Relaxed structures: Si0.34375Ge0.65625/Si on Si0.75Ge0.25(001)

Each layer is strained to the substrate's lattice, and an alloy is one quasirandom cell.

A superlattice of the two layers (Ge33Si63), relaxed in r2SCAN:
96
Lattice="7.7584 0 0 0 7.7584 0 0 0 33.0568" pbc="T T T"
Ge 3.882 0 0.698
Ge 3.906 3.881 0.723
Ge 7.733 3.887 0.712
Ge 7.756 7.752 0.677
Ge 1.936 3.899 2.149
Si 5.825 3.898 2.14
Ge 1.929 7.738 2.132
Ge 5.83 7.739 2.14
Ge 5.852 1.969 3.546
Si 1.935 5.827 3.534
Si 5.826 5.793 3.512
Ge 1.908 1.93 3.57
Ge 3.884 5.842 4.899
Ge 7.755 5.816 4.924
Ge 3.885 1.916 4.965
Si 7.754 1.942 4.988
Si 7.731 0.006 6.322
Si 0.024 3.872 6.328
Ge 3.853 3.897 6.35
Si 3.908 7.739 6.342
Si 1.909 3.908 7.722
Ge 5.85 3.907 7.723
Ge 1.936 7.731 7.7
Si 5.824 7.729 7.7
Ge 5.822 1.907 9.101
Ge 1.935 1.967 9.106
Si 1.93 5.796 9.102
Si 5.827 5.847 9.097
Ge 3.882 1.945 10.543
Ge 3.882 5.816 10.482
Ge 7.754 5.821 10.491
Ge 7.754 1.94 10.551
Ge 3.911 3.896 11.975
Ge 7.726 3.899 11.971
Ge 0.005 7.741 11.956
Ge 3.873 7.745 11.954
Ge 1.937 3.908 13.389
Si 5.821 3.909 13.396
Ge 1.936 7.729 13.402
Ge 5.822 7.73 13.391
Ge 1.912 1.943 14.813
Ge 5.845 1.967 14.788
Si 1.94 5.814 14.8
Si 5.818 5.795 14.777
Ge 3.885 1.943 16.223
Si 7.752 1.944 16.221
Ge 3.884 5.814 16.182
Ge 7.753 5.813 16.182
Si 7.752 0.015 17.568
Si 3.88 3.887 17.598
Si 7.757 3.863 17.579
Si 3.885 7.749 17.59
Si 1.936 3.88 18.926
Si 5.822 3.881 18.928
Si 1.935 7.756 18.917
Si 5.823 7.756 18.928
Si 1.939 1.938 20.265
Si 5.819 1.939 20.269
Si 1.936 5.82 20.268
Si 5.822 5.818 20.273
Si 0.001 1.938 21.613
Si 3.879 1.939 21.612
Si 0.001 5.82 21.617
Si 3.878 5.819 21.611
Si 0 0 22.96
Si 3.879 -0.001 22.957
Si 0.001 3.878 22.958
Si 3.879 3.879 22.957
Si 1.94 0 24.303
Si 5.818 0 24.303
Si 1.94 3.879 24.303
Si 5.819 3.879 24.303
Si 1.94 1.939 25.648
Si 5.819 1.939 25.648
Si 1.94 5.819 25.648
Si 5.819 5.819 25.649
Si 0.001 1.939 26.994
Si 3.879 1.939 26.992
Si 0.001 5.82 26.994
Si 3.879 5.82 26.993
Si 0.002 0.001 28.342
Si 3.877 0.001 28.34
Si 0 3.879 28.338
Si 3.879 3.878 28.335
Si 1.941 0.002 29.693
Si 5.818 0.002 29.682
Si 1.941 3.878 29.681
Si 5.817 3.878 29.68
Si 1.941 1.947 31.038
Si 5.818 1.941 31.029
Si 1.943 5.812 31.03
Si 5.816 5.818 31.021
Si 3.884 1.946 32.376
Si 7.754 1.948 32.37
Si 3.884 5.814 32.371
Si 7.754 5.811 32.356
